Relaxed surfaces of Ir3Re (P63/mmc)

Miller indices refer to the conventional cell with roughly a = 5.5 Å, c = 4.4 Å. A slab's termination, or an adsorbate's site, needn't be the most stable one. Unless it was free, the lattice is the bulk crystal's, which may come from another functional.

A (0001) slab (18 Ir and 6 Re atoms), relaxed in r2SCAN:
24
Lattice="5.4904 0 0 -2.7452 4.7548 0 0 0 25.4366" pbc="T T F"
Ir 0 1.636 7.301
Re 2.745 1.585 7.326
Ir -1.329 3.937 7.301
Ir 1.329 3.937 7.301
Re 0 3.17 9.385
Ir 1.367 0.789 9.45
Ir 4.123 0.789 9.45
Ir 2.745 3.176 9.45
Ir 0 1.593 11.627
Re 2.745 1.585 11.614
Ir -1.366 3.958 11.627
Ir 1.366 3.958 11.627
Ir 1.38 0.796 13.81
Ir 4.111 0.796 13.81
Re 0 3.17 13.823
Ir 2.745 3.162 13.81
Ir 0 1.579 15.986
Ir -1.378 3.966 15.986
Ir 1.378 3.966 15.986
Re 2.745 1.585 16.051
Ir 1.417 0.818 18.136
Ir 4.074 0.818 18.136
Ir 2.745 3.119 18.136
Re 0 3.17 18.11

A (10-10) slab (18 Ir and 6 Re atoms), relaxed in r2SCAN:
24
Lattice="4.3666 0 0 0 5.4904 0 0 0 27.1935" pbc="T T F"
Ir 3.275 1.387 7.407
Ir 3.275 4.103 7.407
Ir 1.092 0 8.016
Re 1.092 2.745 8.005
Re 3.275 0 9.59
Ir 3.275 2.745 9.709
Ir 1.092 1.362 10.407
Ir 1.092 4.129 10.407
Ir 3.275 1.349 12.023
Ir 3.275 4.141 12.023
Re 1.092 0 12.806
Ir 1.092 2.745 12.795
Ir 3.275 0 14.398
Re 3.275 2.745 14.387
Ir 1.092 1.396 15.17
Ir 1.092 4.095 15.17
Ir 3.275 1.383 16.786
Ir 3.275 4.107 16.786
Ir 1.092 0 17.484
Re 1.092 2.745 17.603
Re 3.275 0 19.188
Ir 3.275 2.745 19.177
Ir 1.092 1.358 19.787
Ir 1.092 4.133 19.787

A (20-21) slab (30 Ir and 10 Re atoms), relaxed in r2SCAN:
40
Lattice="5.4904 0 0 2.7452 9.9437 0 0 0 23.2253" pbc="T T F"
Re 2.745 4.032 7.356
Ir 5.49 4.004 7.359
Ir 4.114 9.042 7.369
Ir 6.867 9.042 7.369
Re 5.491 1.293 7.637
Ir 2.745 1.376 7.639
Ir 4.114 6.276 7.626
Ir 6.867 6.276 7.626
Re 2.745 7.864 9.25
Ir 1.379 2.906 9.353
Ir 4.112 2.906 9.353
Ir 5.49 7.888 9.37
Re 5.49 5.205 9.629
Ir 1.377 0.252 9.716
Ir 4.113 0.252 9.716
Ir 2.745 5.192 9.695
Re 5.49 1.767 11.429
Ir 4.138 6.72 11.419
Ir 6.843 6.72 11.419
Ir 2.745 1.759 11.457
Ir 1.352 4.073 11.806
Ir 4.138 4.073 11.806
Ir 2.745 9.034 11.768
Re 5.49 9.026 11.797
Ir 1.368 0.598 13.509
Ir 4.122 0.597 13.509
Ir 2.745 5.601 13.53
Re 5.491 5.588 13.596
Ir 5.491 2.905 13.856
Ir 4.112 7.887 13.872
Ir 6.869 7.887 13.872
Re 2.745 2.929 13.975
Ir 1.377 4.517 15.6
Ir 4.114 4.517 15.599
Ir 2.745 9.417 15.586
Re 5.49 9.5 15.589
Ir 1.376 1.751 15.857
Ir 4.114 1.751 15.857
Re 2.745 6.761 15.869
Ir 5.49 6.789 15.866

A (30-31) slab (42 Ir and 14 Re atoms), relaxed in r2SCAN:
56
Lattice="5.4904 0 0 2.7452 13.9361 0 0 0 24.2039" pbc="T T F"
Ir 5.49 0.432 7.356
Re 2.745 0.487 7.397
Ir 1.364 2.732 7.384
Ir 4.127 2.732 7.384
Re 2.745 11.747 8.041
Ir 5.49 11.826 8.029
Ir 4.109 9.543 8.097
Ir 6.872 9.543 8.097
Re 2.745 4.597 8.692
Ir 5.49 4.589 8.741
Ir 1.384 6.851 8.778
Ir 4.106 6.851 8.778
Re 5.49 1.968 9.444
Ir 4.125 13.587 9.5
Ir 6.856 13.587 9.5
Ir 2.745 1.953 9.559
Re 2.745 8.659 10.137
Ir 5.49 8.713 10.249
Ir 4.12 11.032 10.253
Ir 6.861 11.032 10.253
Re 5.49 6.121 10.915
Ir 1.354 3.772 10.976
Ir 4.136 3.772 10.976
Ir 2.745 6.097 11.018
Re 2.745 12.795 11.728
Ir 5.49 12.799 11.745
Ir 1.346 1.186 11.754
Ir 4.145 1.186 11.754
Ir 4.145 7.883 12.45
Ir 6.836 7.883 12.45
Ir 2.745 10.206 12.459
Re 5.49 10.21 12.476
Ir 2.745 2.972 13.186
Ir 1.354 5.298 13.228
Ir 4.136 5.298 13.228
Re 5.49 2.949 13.289
Ir 5.49 0.356 13.955
Ir 4.115 11.974 13.951
Ir 6.865 11.974 13.951
Re 2.745 0.411 14.067
Ir 2.745 7.117 14.645
Ir 4.11 9.419 14.704
Ir 6.87 9.419 14.704
Re 5.49 7.101 14.76
Ir 1.384 2.218 15.426
Ir 4.106 2.218 15.426
Re 2.745 4.472 15.512
Ir 5.49 4.48 15.463
Ir 4.126 13.462 16.107
Ir 6.854 13.462 16.107
Ir 2.745 11.18 16.175
Re 5.49 11.259 16.163
Ir 1.364 6.337 16.82
Ir 4.127 6.337 16.82
Re 2.745 8.582 16.807
Ir 5.49 8.637 16.848
